Relaxed point defects in YScN2 (R-3m)

Each is one defect in a periodic cell, named by the atoms that it adds and removes. Nearby atoms may have rearranged, and its site needn't be the most stable one. Unless it was free, the lattice is the bulk crystal's, which may come from another functional.

Te in place of one N atom (N63Sc32TeY32, charge +1), loosely relaxed in r2SCAN:
128
Lattice="-6.6521 -3.8406 10.8586 0 7.6812 10.8586 -6.6521 3.8406 -10.8586" pbc="T T T"
Y -6.655 3.84 -10.761
Te -6.657 3.839 -7.016
Y -9.993 1.913 -5.399
Y -3.315 1.913 -5.399
Y -6.653 7.696 -5.398
N -8.326 2.876 -3.966
N -4.984 2.879 -3.969
N -6.652 5.77 -3.967
Sc -8.345 0.943 -2.668
Sc -6.653 3.842 -2.673
N -9.973 1.924 -1.433
N -6.652 1.92 -1.418
N -3.332 1.926 -1.434
N -8.316 4.803 -1.419
N -4.991 4.802 -1.419
N -6.652 7.675 -1.433
Y -9.968 0.013 -0.009
Y -6.652 0.004 0.008
Y -3.336 0.009 -0.006
Y -11.627 2.884 -0.009
Y -8.311 2.884 0.019
Y -4.991 2.883 0.021
Y -1.674 2.882 -0.004
Y -9.976 5.76 0.007
Y -6.652 5.759 0.022
Y -3.331 5.759 0.007
Y -8.313 8.628 -0.008
Y -4.995 8.633 -0.005
N -11.566 1.004 1.378
N -8.298 0.965 1.439
N -5.007 0.966 1.439
N -1.741 1.002 1.372
N -6.652 3.842 1.447
N -9.967 3.853 1.438
N -3.335 3.856 1.44
N -8.324 6.705 1.44
N -4.982 6.708 1.44
N -6.658 9.514 1.373
Sc -8.25 -0.96 2.732
Sc -5.055 -0.963 2.732
Sc -9.974 1.925 2.709
Sc -6.65 1.93 2.716
Sc -3.322 1.914 2.711
Sc -8.305 4.798 2.715
Sc -4.998 4.797 2.715
Sc -11.609 4.859 2.732
Sc -1.697 4.852 2.728
Sc -10.01 7.622 2.73
Sc -3.299 7.628 2.727
Sc -6.652 7.691 2.713
N -9.924 -0.027 3.996
N -6.653 -0.011 4.003
N -3.38 -0.027 3.997
N -11.639 2.944 3.995
N -8.315 2.883 4.01
N -4.993 2.882 4.011
N -1.666 2.94 3.999
N -9.988 5.769 4.002
N -6.654 5.758 4.011
N -3.32 5.766 4.004
N -8.366 8.61 3.996
N -4.943 8.61 3.997
Y -8.291 0.961 5.435
Y -5.015 0.961 5.434
Y -6.654 3.84 5.43
Y -9.966 3.863 5.435
Y -3.338 3.862 5.432
Y -8.327 6.7 5.435
Y -4.977 6.701 5.433
Y -6.654 -1.929 5.456
Y -1.658 6.725 5.454
Y -11.514 1.035 5.623
Y -1.794 1.036 5.625
Y -6.654 9.453 5.625
N -8.311 -0.958 6.879
N -4.996 -0.957 6.879
N -9.932 1.949 6.896
N -6.652 1.919 6.867
N -3.376 1.949 6.902
N -11.638 4.806 6.879
N -8.317 4.804 6.866
N -4.99 4.801 6.865
N -1.668 4.806 6.879
N -6.653 7.627 6.901
N -9.98 7.677 6.878
N -3.326 7.677 6.878
Sc -8.311 2.884 8.15
Sc -4.997 2.886 8.147
Sc -6.652 5.753 8.148
Sc -5.009 -2.89 8.173
Sc -9.947 -0.017 8.192
Sc -6.654 -0.005 8.154
Sc -3.357 -0.017 8.189
Sc -11.641 2.918 8.192
Sc -1.666 2.917 8.191
Sc -9.984 5.764 8.153
Sc -3.322 5.764 8.151
Sc -0.002 5.784 8.174
Sc -4.959 8.622 8.192
Sc -1.645 8.629 8.174
N -6.652 -1.921 9.44
N -8.32 0.962 9.425
N -4.989 0.96 9.43
N -9.98 3.839 9.426
N -6.655 3.841 9.424
N -3.325 3.839 9.427
N -11.642 6.723 9.44
N -8.316 6.724 9.429
N -4.991 6.726 9.427
N -1.665 6.721 9.438
Y -6.653 1.932 10.848
Y -8.307 4.796 10.849
Y -5.003 4.793 10.849
N -6.655 0.075 12.262
N -8.319 2.879 12.302
N -4.988 2.881 12.3
N -9.916 5.725 12.264
N -3.392 5.725 12.258
N -6.652 5.764 12.301
Sc -6.637 -1.567 13.505
Sc -1.972 6.539 13.503
Sc -11.33 6.562 13.504
Sc -6.655 3.84 13.597
N -6.651 1.941 14.872
N -8.3 4.793 14.872
N -5.006 4.795 14.872
Y -4.997 2.885 16.315
N -6.653 3.841 17.745

Te in place of one N atom (N29Sc15TeY15, charge +1), loosely relaxed in HSE06:
60
Lattice="-3.326 -7.6812 5.4293 -8.3151 0.9601 5.4293 -8.3151 -0.9601 -5.4293" pbc="T T T"
Y -8.318 -0.965 -5.341
Sc -10.278 -2.097 -2.819
Te -8.322 -0.968 -1.587
N -10.017 -3.868 -1.466
N -11.69 -0.99 -1.467
N -4.95 -0.993 -1.449
Y -9.974 -5.773 -0.038
Y -11.627 -2.875 -0.017
Y -5.001 -2.89 0.002
Y -8.307 -3.021 0.192
N -13.372 -7.649 1.353
N -9.922 -7.645 1.352
N -14.961 -4.793 1.416
N -4.998 -4.814 1.439
N -11.64 -4.745 1.39
N -16.64 -1.999 1.355
N -3.389 -1.958 1.385
N -13.252 -1.946 1.389
N -6.653 -1.917 1.444
N -8.313 -4.838 1.453
N -9.978 -1.919 1.456
Sc -11.616 -6.39 2.62
Sc -14.669 -1.105 2.615
Sc -14.947 -6.728 2.693
Sc -8.33 -6.724 2.701
Sc -13.319 -3.85 2.719
Sc -3.355 -3.906 2.715
Sc -16.631 -3.814 2.697
Sc -6.624 -3.87 2.752
Sc -9.958 -3.791 2.768
Sc -11.592 -0.972 2.761
Sc -5.041 -0.981 2.756
Sc -8.307 -0.926 2.752
N -16.631 -5.757 3.992
N -6.649 -5.755 3.992
N -3.332 -5.761 3.993
N -13.3 -5.712 3.983
N -9.979 -5.709 3.988
N -14.928 -2.909 3.976
N -11.63 -2.879 3.992
N -8.317 -2.887 3.993
N -5.004 -2.889 3.978
N -9.975 -0.001 3.998
N -6.656 -0.01 3.996
Y -16.645 -7.667 5.387
Y -6.639 -7.666 5.397
Y -14.967 -4.801 5.414
Y -11.639 -4.799 5.445
Y -8.303 -4.776 5.441
Y -5.003 -4.796 5.421
Y -9.974 -1.938 5.419
Y -6.662 -1.934 5.412
Y -13.425 -7.597 5.611
Y -9.847 -7.598 5.61
N -14.998 -6.701 6.885
N -11.644 -6.717 6.882
N -8.287 -6.683 6.879
N -9.991 -3.86 6.858
Sc -13.298 -5.739 8.187
Sc -9.977 -5.719 8.176

Te in place of one N atom (N29Sc15TeY15, atomic moments summing to 0.7 μB), loosely relaxed in HSE06:
60
Lattice="-3.326 -7.6812 5.4293 -8.3151 0.9601 5.4293 -8.3151 -0.9601 -5.4293" pbc="T T T"
Y -8.317 -0.963 -5.347
Sc -10.276 -2.1 -2.819
Te -8.326 -0.964 -1.587
N -10.012 -3.861 -1.467
N -11.687 -0.986 -1.469
N -4.947 -0.984 -1.452
Y -9.971 -5.771 -0.041
Y -11.624 -2.872 -0.018
Y -4.999 -2.886 -0.003
Y -8.305 -3.016 0.185
N -13.369 -7.651 1.353
N -9.917 -7.638 1.355
N -14.958 -4.797 1.416
N -4.99 -4.805 1.439
N -11.638 -4.74 1.383
N -16.629 -1.994 1.357
N -3.385 -1.954 1.38
N -13.246 -1.944 1.39
N -6.649 -1.914 1.442
N -8.304 -4.833 1.453
N -9.974 -1.917 1.456
Sc -11.599 -6.376 2.624
Sc -14.674 -1.111 2.608
Sc -14.94 -6.723 2.692
Sc -8.323 -6.724 2.7
Sc -6.621 -3.863 2.749
Sc -3.357 -3.907 2.712
Sc -16.628 -3.821 2.694
Sc -13.314 -3.844 2.718
Sc -8.305 -0.923 2.748
Sc -9.952 -3.781 2.766
Sc -11.593 -0.968 2.757
Sc -5.039 -0.975 2.756
N -3.328 -5.756 3.993
N -16.626 -5.749 3.991
N -13.297 -5.709 3.983
N -9.98 -5.707 3.988
N -6.648 -5.75 3.991
N -14.922 -2.905 3.974
N -11.626 -2.875 3.991
N -8.314 -2.881 3.988
N -5 -2.89 3.979
N -9.966 0.006 3.998
N -6.651 -0.003 3.994
Y -16.643 -7.665 5.386
Y -6.636 -7.665 5.395
Y -14.962 -4.799 5.411
Y -11.637 -4.793 5.445
Y -8.301 -4.772 5.439
Y -5 -4.793 5.423
Y -9.971 -1.935 5.416
Y -6.66 -1.931 5.408
Y -13.426 -7.591 5.608
Y -9.846 -7.595 5.609
N -14.99 -6.695 6.89
N -11.641 -6.709 6.882
N -8.286 -6.685 6.882
N -9.982 -3.851 6.859
Sc -13.296 -5.739 8.184
Sc -9.976 -5.721 8.175

Ti in place of one Sc atom (N64Sc31TiY32, charge +1), relaxed in r2SCAN:
128
Lattice="-6.6521 -3.8406 10.8586 0 7.6812 10.8586 -6.6521 3.8406 -10.8586" pbc="T T T"
Sc -4.99 2.883 -8.146
N -6.653 3.846 -6.858
Y -6.654 1.94 -5.408
N -8.29 2.91 -3.975
N -5.012 2.91 -3.976
N -6.65 5.648 -3.918
Sc -8.3 0.987 -2.714
Sc -5.008 0.988 -2.713
Sc -3.329 3.829 -2.733
Ti -6.652 4.004 -2.689
N -8.2 4.757 -1.511
N -5.103 4.758 -1.51
N -9.968 1.929 -1.439
N -6.651 1.942 -1.445
N -3.337 1.929 -1.439
N -6.653 7.687 -1.435
Y -9.977 0.002 -0.002
Y -3.329 0.002 -0.003
Y -8.305 2.876 -0.007
Y -5.001 2.876 -0.007
Y -1.666 2.881 -0.005
Y -6.654 5.78 0.025
N -11.64 0.962 1.43
N -8.311 0.962 1.424
N -4.994 0.962 1.426
N -1.666 0.962 1.429
N -9.972 3.841 1.422
N -6.653 3.846 1.426
N -3.332 3.841 1.423
N -8.318 6.716 1.419
N -4.987 6.716 1.418
N -6.653 9.604 1.434
Sc -1.663 -0.958 2.713
Sc -9.974 1.917 2.708
Sc -6.653 1.921 2.713
Sc -3.332 1.918 2.707
Sc -0.001 1.919 2.71
Sc -8.315 4.8 2.715
Sc -4.99 4.8 2.716
Sc -6.653 7.695 2.727
Sc -3.327 7.682 2.715
N -9.98 -0.004 4
N -6.653 -0.001 3.993
N -3.324 -0.003 4.001
N -11.645 2.878 4.001
N -8.316 2.881 3.992
N -4.989 2.881 3.993
N -1.66 2.878 4.002
N -9.979 5.762 3.993
N -6.653 5.765 3.997
N -3.327 5.762 3.992
N -8.313 8.645 3.995
N -4.991 8.644 3.996
Y -11.633 0.956 5.421
Y -8.313 0.963 5.424
Y -4.993 0.963 5.424
Y -1.672 0.956 5.421
Y -9.976 3.843 5.425
Y -6.653 3.844 5.428
Y -3.331 3.843 5.425
Y -8.315 6.726 5.429
Y -4.991 6.727 5.429
Y -1.667 6.723 5.425
Y -3.331 9.598 5.426
N -8.325 -0.958 6.859
N -4.98 -0.959 6.859
N -9.983 1.921 6.859
N -6.653 1.918 6.863
N -3.323 1.921 6.859
N -11.652 4.78 6.859
N -8.316 4.805 6.862
N -4.989 4.805 6.862
N -1.653 4.779 6.858
N -9.98 7.68 6.86
N -6.653 7.698 6.864
N -3.323 7.679 6.858
Sc -6.653 -0.004 8.139
Sc -3.323 -0.01 8.125
Sc -11.628 2.911 8.145
Sc -8.316 2.877 8.139
Sc -4.99 2.877 8.139
Sc -1.678 2.912 8.146
Sc -9.97 5.775 8.14
Sc -6.653 5.762 8.143
Sc -3.337 5.776 8.141
Sc -1.665 8.64 8.14
N -6.652 -1.917 9.42
N -8.329 0.96 9.424
N -4.975 0.961 9.424
N -9.994 3.821 9.425
N -6.653 3.839 9.424
N -3.31 3.821 9.424
N -11.638 6.725 9.42
N -8.317 6.718 9.425
N -4.988 6.717 9.424
N -1.667 6.725 9.421
Y -6.653 -3.836 10.856
Y -4.987 -0.959 10.853
Y -9.971 1.921 10.866
Y -6.653 1.918 10.855
Y -3.336 1.921 10.867
Y -11.641 4.811 10.861
Y -8.314 4.802 10.855
Y -4.992 4.802 10.855
Y -1.664 4.811 10.861
Y -6.653 7.681 10.851
N -6.653 0.001 12.288
N -8.323 2.873 12.281
N -4.979 2.872 12.28
N -9.977 5.761 12.289
N -6.652 5.755 12.288
N -3.33 5.761 12.289
Sc -8.316 0.96 13.567
Sc -4.99 0.96 13.568
Sc -6.654 3.843 13.569
Sc -3.328 3.842 13.574
Sc -8.316 6.72 13.569
Sc -4.991 6.72 13.568
N -6.651 1.907 14.859
N -8.315 4.798 14.852
N -4.988 4.799 14.854
Y -6.653 0.01 16.266
Y -4.987 2.882 16.283
Y -6.654 5.76 16.284
Y -3.325 5.759 16.284
N -6.653 3.839 17.715
Sc -6.652 1.924 19.003
Sc -4.989 4.799 18.998

Ti in place of one Sc atom (N30Sc14TiY15, charge +1), loosely relaxed in HSE06:
60
Lattice="-3.326 -7.6812 5.4293 -8.3151 0.9601 5.4293 -8.3151 -0.9601 -5.4293" pbc="T T T"
Sc -9.975 -1.917 -2.709
Sc -6.649 -1.911 -2.707
N -9.976 -3.826 -1.428
N -4.972 -0.955 -1.42
N -11.655 -0.95 -1.424
N -8.314 -0.945 -1.42
Y -11.644 -8.61 0.032
Y -13.304 -5.746 0.009
Y -9.975 -5.732 0.015
Y -11.641 -2.867 0.001
Y -4.988 -2.872 0.002
Y -8.317 -2.848 0.03
N -13.308 -7.68 1.422
N -9.978 -7.68 1.42
N -14.968 -4.784 1.431
N -11.646 -4.785 1.433
N -8.315 -4.774 1.444
N -4.98 -4.816 1.429
N -16.633 -1.91 1.434
N -13.305 -1.906 1.426
N -3.329 -1.91 1.423
N -9.961 -1.879 1.459
N -6.67 -1.887 1.456
Sc -14.975 -6.718 2.717
Sc -11.636 -6.697 2.731
Sc -8.311 -6.712 2.722
Sc -16.622 -3.81 2.728
Sc -13.308 -3.834 2.713
Sc -9.96 -3.798 2.717
Sc -6.675 -3.786 2.723
Sc -3.321 -3.831 2.722
Sc -11.637 -0.967 2.699
Sc -4.992 -0.972 2.701
Ti -8.316 -0.762 2.755
N -9.858 -0.042 3.919
N -6.778 -0.034 3.918
N -16.646 -5.774 3.998
N -13.297 -5.756 4.009
N -9.979 -5.759 4.013
N -6.639 -5.774 3.998
N -3.324 -5.742 3.998
N -14.973 -2.874 4.005
N -11.633 -2.874 4.017
N -8.311 -2.863 4
N -4.996 -2.856 3.999
Y -16.621 -7.666 5.447
Y -13.314 -7.676 5.425
Y -9.969 -7.68 5.428
Y -6.653 -7.668 5.446
Y -14.968 -4.784 5.436
Y -11.642 -4.784 5.415
Y -8.312 -4.793 5.432
Y -9.96 -1.914 5.429
Y -6.665 -1.913 5.427
N -14.98 -6.717 6.859
N -8.304 -6.717 6.855
N -9.989 -3.854 6.856
N -11.641 -6.835 6.953
Sc -13.319 -5.705 8.158
Sc -9.962 -5.714 8.156

Ti in place of one Sc atom (N30Sc14TiY15, atomic moments summing to 0.8 μB), loosely relaxed in HSE06:
60
Lattice="-3.326 -7.6812 5.4293 -8.3151 0.9601 5.4293 -8.3151 -0.9601 -5.4293" pbc="T T T"
Sc -9.976 -1.912 -2.726
Sc -6.652 -1.925 -2.733
N -9.979 -3.84 -1.441
N -11.649 -0.96 -1.447
N -8.317 -0.966 -1.445
N -4.985 -0.962 -1.431
Y -9.979 -5.764 -0.015
Y -11.639 -2.878 -0.011
Y -8.322 -2.885 -0.024
Y -4.987 -2.885 -0.024
Y -13.303 -0.005 -0.013
Y -9.959 -0.01 0.014
N -13.304 -7.69 1.413
N -9.976 -7.681 1.416
N -14.967 -4.801 1.419
N -11.651 -4.804 1.413
N -8.315 -4.8 1.419
N -4.994 -4.783 1.415
N -16.63 -1.917 1.413
N -13.296 -1.922 1.42
N -9.966 -1.927 1.434
N -3.341 -1.919 1.408
N -6.747 -1.873 1.49
Sc -14.964 -6.718 2.709
Sc -11.638 -6.712 2.704
Sc -8.317 -6.718 2.702
Sc -16.636 -3.855 2.691
Sc -6.654 -3.852 2.709
Sc -13.305 -3.843 2.693
Sc -9.96 -3.814 2.699
Sc -3.328 -3.841 2.699
Sc -11.634 -0.964 2.699
Ti -8.284 -1.006 2.676
Sc -4.983 -0.946 2.714
N -9.933 -0.021 3.946
N -16.621 -5.757 3.99
N -13.304 -5.76 3.985
N -9.979 -5.769 3.993
N -6.655 -5.762 3.987
N -3.325 -5.771 3.982
N -14.967 -2.869 3.995
N -11.642 -2.871 3.999
N -8.321 -2.873 3.968
N -4.991 -2.879 3.984
N -6.646 0.003 3.976
Y -9.983 -7.673 5.414
Y -6.65 -7.678 5.421
Y -14.963 -4.805 5.412
Y -11.642 -4.805 5.411
Y -8.314 -4.795 5.423
Y -4.991 -4.8 5.419
Y -9.974 -1.918 5.411
Y -6.664 -1.911 5.389
Y -8.312 0.952 5.408
N -8.319 -6.729 6.836
N -9.977 -3.827 6.84
N -14.96 -6.728 6.852
N -11.637 -6.72 6.852
Sc -13.292 -5.781 8.129
Sc -9.994 -5.792 8.128

Ti in place of one Sc atom (N30Sc14TiY15, charge -1), relaxed in HSE06:
60
Lattice="-3.326 -7.6812 5.4293 -8.3151 0.9601 5.4293 -8.3151 -0.9601 -5.4293" pbc="T T T"
Sc -9.971 -1.904 -2.724
Sc -6.655 -1.929 -2.735
N -11.655 -0.961 -1.453
N -8.325 -0.972 -1.452
N -9.985 -3.84 -1.436
N -4.988 -0.965 -1.43
Y -9.977 -5.763 -0.014
Y -11.633 -2.873 -0.007
Y -8.321 -2.881 -0.019
Y -4.983 -2.888 -0.025
Y -13.306 -0.007 -0.018
Y -9.962 -0.009 0.01
N -13.308 -7.694 1.409
N -9.976 -7.681 1.413
N -14.966 -4.8 1.421
N -11.652 -4.807 1.414
N -8.321 -4.806 1.421
N -4.989 -4.785 1.42
N -16.622 -1.915 1.415
N -13.287 -1.917 1.422
N -3.343 -1.919 1.406
N -9.929 -1.907 1.465
N -6.767 -1.87 1.496
Sc -14.965 -6.716 2.707
Sc -11.634 -6.709 2.705
Sc -8.317 -6.715 2.704
Sc -16.638 -3.86 2.689
Sc -13.301 -3.849 2.692
Sc -9.958 -3.81 2.704
Sc -6.649 -3.838 2.712
Sc -3.328 -3.843 2.695
Sc -11.639 -0.968 2.698
Ti -8.288 -1.012 2.671
Sc -4.984 -0.941 2.717
N -8.322 -2.832 3.941
N -9.923 -0.022 3.945
N -16.62 -5.755 3.987
N -13.303 -5.758 3.986
N -9.986 -5.77 3.993
N -6.662 -5.764 3.983
N -3.321 -5.766 3.979
N -14.964 -2.865 4.001
N -11.642 -2.872 4
N -4.992 -2.882 3.982
N -6.672 -0.01 3.958
Y -9.985 -7.672 5.421
Y -6.65 -7.676 5.421
Y -14.968 -4.811 5.411
Y -11.641 -4.811 5.413
Y -8.313 -4.789 5.417
Y -4.989 -4.794 5.42
Y -9.974 -1.919 5.405
Y -6.66 -1.913 5.391
Y -8.315 0.947 5.398
N -8.319 -6.728 6.833
N -9.968 -3.827 6.845
N -11.635 -6.761 6.875
N -14.957 -6.724 6.853
Sc -13.296 -5.792 8.13
Sc -9.996 -5.799 8.128

W in place of one Sc atom (N30Sc14WY15, charge +3), loosely relaxed in r2SCAN:
60
Lattice="-3.326 -7.6812 5.4293 -8.3151 0.9601 5.4293 -8.3151 -0.9601 -5.4293" pbc="T T T"
Sc -9.976 -1.923 -2.721
Sc -6.656 -1.914 -2.712
N -9.975 -3.827 -1.425
N -11.659 -0.965 -1.433
N -8.312 -0.953 -1.431
N -4.969 -0.965 -1.419
Y -11.639 -8.63 0.021
Y -13.303 -5.756 0.001
Y -9.977 -5.761 -0.001
Y -14.953 -2.882 0.028
Y -11.653 -2.885 -0.025
Y -8.318 -2.886 -0.021
Y -4.986 -2.891 -0.023
N -13.294 -7.681 1.414
N -9.983 -7.695 1.419
N -14.971 -4.787 1.422
N -11.622 -4.768 1.443
N -5 -4.808 1.439
N -16.636 -1.926 1.423
N -13.288 -1.91 1.427
N -3.346 -1.913 1.413
N -8.315 -4.784 1.451
N -9.84 -1.835 1.537
N -6.788 -1.835 1.53
Sc -14.974 -6.722 2.71
Sc -11.644 -6.725 2.716
Sc -8.309 -6.71 2.708
Sc -9.996 -3.865 2.707
Sc -6.647 -3.86 2.705
Sc -16.626 -3.834 2.708
Sc -13.296 -3.838 2.715
Sc -3.332 -3.845 2.715
Sc -11.665 -0.952 2.713
W -8.316 -0.964 2.713
Sc -4.965 -0.963 2.709
N -8.309 -2.695 3.893
N -9.831 -0.091 3.889
N -6.8 -0.089 3.881
N -16.649 -5.79 3.98
N -13.304 -5.774 3.999
N -6.643 -5.751 3.986
N -3.326 -5.776 3.974
N -9.967 -5.739 4.011
N -14.976 -2.879 4.012
N -11.641 -2.88 4.011
N -4.986 -2.858 3.986
Y -16.618 -7.671 5.448
Y -13.314 -7.678 5.406
Y -9.982 -7.679 5.406
Y -6.653 -7.668 5.445
Y -14.97 -4.804 5.424
Y -11.649 -4.793 5.408
Y -8.307 -4.806 5.446
Y -9.983 -1.921 5.453
N -8.316 -6.722 6.838
N -9.988 -3.858 6.843
N -11.648 -6.88 6.949
N -14.971 -6.743 6.869
Sc -13.304 -5.737 8.144
Sc -9.97 -5.736 8.144

W in place of one Sc atom (N30Sc14WY15, charge +1), loosely relaxed in r2SCAN:
60
Lattice="-3.326 -7.6812 5.4293 -8.3151 0.9601 5.4293 -8.3151 -0.9601 -5.4293" pbc="T T T"
Sc -9.959 -1.892 -2.704
Sc -6.659 -1.935 -2.718
N -9.976 -3.831 -1.419
N -11.656 -0.954 -1.445
N -8.313 -0.966 -1.426
N -4.958 -0.961 -1.411
Y -11.623 -8.628 0.02
Y -9.97 -5.754 0.004
Y -13.291 -5.744 0.012
Y -11.621 -2.868 0.013
Y -8.317 -2.885 -0.016
Y -4.971 -2.893 -0.022
Y -9.953 -0.006 0.042
N -13.298 -7.695 1.415
N -9.965 -7.68 1.425
N -14.957 -4.79 1.437
N -11.649 -4.801 1.438
N -4.989 -4.788 1.449
N -16.614 -1.901 1.433
N -13.272 -1.913 1.449
N -3.339 -1.908 1.419
N -8.31 -4.789 1.452
N -9.922 -1.904 1.487
N -6.835 -1.815 1.565
Sc -14.955 -6.698 2.728
Sc -11.622 -6.692 2.724
Sc -8.307 -6.716 2.713
Sc -16.628 -3.858 2.707
Sc -13.297 -3.851 2.709
Sc -6.64 -3.855 2.73
Sc -9.946 -3.798 2.718
Sc -3.318 -3.832 2.724
Sc -11.673 -0.975 2.698
W -8.31 -0.96 2.716
Sc -4.946 -0.931 2.741
N -9.785 -0.088 3.874
N -13.297 -5.758 3.999
N -9.982 -5.775 4.011
N -6.638 -5.759 3.987
N -3.314 -5.762 3.986
N -16.61 -5.748 3.996
N -14.96 -2.855 4.021
N -11.634 -2.861 4.029
N -4.989 -2.863 3.987
N -8.325 -2.826 3.958
N -6.683 -0.001 3.953
Y -16.63 -7.679 5.423
Y -9.969 -7.662 5.414
Y -14.964 -4.806 5.424
Y -11.635 -4.813 5.434
Y -8.304 -4.777 5.434
Y -6.663 -1.901 5.393
Y -6.655 -7.656 5.458
Y -9.97 -1.924 5.451
N -8.307 -6.729 6.84
N -11.619 -6.765 6.905
N -14.951 -6.726 6.881
N -9.959 -3.812 6.855
Sc -9.991 -5.792 8.146
Sc -13.292 -5.738 8.138

W in place of one Sc atom (N30Sc14WY15, charge +2, atomic moments summing to 0.8 μB), loosely relaxed in r2SCAN:
60
Lattice="-3.326 -7.6812 5.4293 -8.3151 0.9601 5.4293 -8.3151 -0.9601 -5.4293" pbc="T T T"
Sc -9.971 -1.914 -2.715
Sc -6.66 -1.923 -2.719
N -9.98 -3.831 -1.425
N -11.665 -0.961 -1.444
N -8.316 -0.959 -1.433
N -4.971 -0.965 -1.42
Y -11.633 -8.634 0.017
Y -13.301 -5.754 0.004
Y -9.976 -5.76 -0.003
Y -11.637 -2.878 -0.009
Y -8.325 -2.885 -0.022
Y -4.979 -2.889 -0.024
Y -9.972 -0.006 0.005
N -13.301 -7.692 1.411
N -9.978 -7.69 1.418
N -14.969 -4.79 1.426
N -11.638 -4.786 1.437
N -8.317 -4.79 1.448
N -5 -4.799 1.438
N -16.63 -1.919 1.427
N -13.28 -1.916 1.436
N -3.345 -1.911 1.415
N -9.894 -1.878 1.503
N -6.816 -1.832 1.543
Sc -14.969 -6.71 2.717
Sc -11.64 -6.715 2.715
Sc -8.311 -6.717 2.707
Sc -6.649 -3.858 2.717
Sc -16.631 -3.843 2.711
Sc -13.304 -3.849 2.707
Sc -9.976 -3.838 2.708
Sc -3.332 -3.841 2.716
Sc -11.67 -0.969 2.7
W -8.315 -0.963 2.718
Sc -4.964 -0.95 2.724
N -8.322 -2.771 3.926
N -9.808 -0.091 3.876
N -6.741 -0.044 3.919
N -16.633 -5.773 3.986
N -13.303 -5.768 3.997
N -9.98 -5.76 4.004
N -6.645 -5.76 3.987
N -3.323 -5.768 3.976
N -14.97 -2.867 4.012
N -11.644 -2.877 4.016
N -4.99 -2.862 3.986
Y -16.634 -7.679 5.431
Y -9.979 -7.672 5.411
Y -6.66 -7.669 5.447
Y -14.973 -4.806 5.418
Y -11.644 -4.805 5.419
Y -8.312 -4.791 5.433
Y -9.983 -1.928 5.446
Y -6.656 -1.912 5.421
N -8.312 -6.722 6.834
N -9.976 -3.838 6.849
N -11.636 -6.816 6.922
N -14.966 -6.737 6.867
Sc -9.984 -5.761 8.144
Sc -13.304 -5.741 8.136

W in place of one Sc atom (N30Sc14WY15, charge +3), relaxed in HSE06:
60
Lattice="-3.326 -7.6812 5.4293 -8.3151 0.9601 5.4293 -8.3151 -0.9601 -5.4293" pbc="T T T"
Sc -9.975 -1.925 -2.717
Sc -6.655 -1.911 -2.716
N -9.976 -3.827 -1.421
N -11.661 -0.966 -1.428
N -8.31 -0.952 -1.43
N -4.966 -0.965 -1.419
Y -11.639 -8.63 0.022
Y -13.303 -5.76 0.002
Y -9.978 -5.76 -0.004
Y -14.959 -2.881 0.023
Y -11.652 -2.888 -0.027
Y -8.317 -2.887 -0.025
Y -4.983 -2.888 -0.026
N -13.299 -7.685 1.411
N -9.982 -7.693 1.414
N -14.975 -4.787 1.415
N -11.62 -4.768 1.437
N -8.314 -4.784 1.446
N -5.001 -4.806 1.435
N -16.636 -1.926 1.422
N -13.286 -1.911 1.419
N -3.348 -1.913 1.413
N -9.823 -1.828 1.537
N -6.803 -1.83 1.533
Sc -14.975 -6.719 2.717
Sc -11.647 -6.726 2.713
Sc -8.308 -6.71 2.709
Sc -9.992 -3.863 2.703
Sc -6.646 -3.858 2.708
Sc -16.626 -3.834 2.711
Sc -13.296 -3.841 2.71
Sc -3.332 -3.846 2.715
Sc -11.657 -0.952 2.709
W -8.316 -0.966 2.724
Sc -4.975 -0.965 2.713
N -8.312 -2.689 3.891
N -9.821 -0.093 3.889
N -6.813 -0.093 3.883
N -16.651 -5.79 3.987
N -13.299 -5.772 4.006
N -6.642 -5.752 3.991
N -3.328 -5.775 3.976
N -9.967 -5.739 4.011
N -14.972 -2.874 4.011
N -11.644 -2.88 4.013
N -4.985 -2.86 3.992
Y -16.618 -7.669 5.449
Y -13.308 -7.678 5.406
Y -9.981 -7.68 5.409
Y -6.66 -7.669 5.448
Y -14.969 -4.799 5.419
Y -11.645 -4.79 5.407
Y -8.312 -4.812 5.449
Y -9.981 -1.92 5.451
N -8.312 -6.721 6.838
N -9.988 -3.858 6.841
N -14.972 -6.74 6.86
N -11.645 -6.894 6.955
Sc -13.304 -5.74 8.14
Sc -9.972 -5.738 8.147

W in place of one Sc atom (N30Sc14WY15, charge +2, atomic moments summing to 0.9 μB), relaxed in HSE06:
60
Lattice="-3.326 -7.6812 5.4293 -8.3151 0.9601 5.4293 -8.3151 -0.9601 -5.4293" pbc="T T T"
Sc -9.972 -1.913 -2.715
Sc -6.659 -1.923 -2.719
N -9.98 -3.831 -1.422
N -11.664 -0.963 -1.437
N -8.312 -0.961 -1.427
N -4.967 -0.966 -1.414
Y -11.629 -8.631 0.019
Y -13.302 -5.757 0.004
Y -9.977 -5.76 -0.003
Y -11.641 -2.88 -0.006
Y -8.329 -2.887 -0.023
Y -4.973 -2.893 -0.03
Y -9.971 -0.008 0.009
N -13.301 -7.694 1.406
N -9.979 -7.689 1.414
N -14.969 -4.792 1.421
N -11.638 -4.79 1.43
N -8.314 -4.789 1.441
N -5.003 -4.796 1.433
N -16.634 -1.917 1.421
N -13.283 -1.915 1.43
N -3.348 -1.911 1.41
N -9.9 -1.887 1.494
N -6.836 -1.818 1.556
Sc -14.969 -6.711 2.72
Sc -11.643 -6.713 2.717
Sc -8.31 -6.719 2.706
Sc -6.656 -3.861 2.722
Sc -16.628 -3.845 2.708
Sc -13.303 -3.848 2.704
Sc -9.974 -3.837 2.709
Sc -3.332 -3.84 2.717
Sc -11.665 -0.974 2.696
W -8.315 -0.962 2.717
Sc -4.968 -0.945 2.727
N -8.324 -2.784 3.937
N -9.788 -0.104 3.864
N -6.734 -0.035 3.929
N -16.635 -5.771 3.992
N -13.303 -5.767 4.003
N -9.976 -5.764 4.011
N -6.642 -5.763 3.992
N -3.326 -5.77 3.983
N -14.97 -2.865 4.017
N -11.645 -2.874 4.021
N -4.99 -2.862 3.989
Y -16.63 -7.678 5.43
Y -9.982 -7.669 5.411
Y -14.972 -4.804 5.418
Y -11.642 -4.804 5.417
Y -8.313 -4.793 5.436
Y -9.979 -1.929 5.446
Y -6.658 -1.911 5.417
Y -6.667 -7.665 5.454
N -8.311 -6.724 6.83
N -9.978 -3.833 6.842
N -11.634 -6.804 6.911
N -14.965 -6.738 6.864
Sc -9.986 -5.762 8.141
Sc -13.297 -5.738 8.13
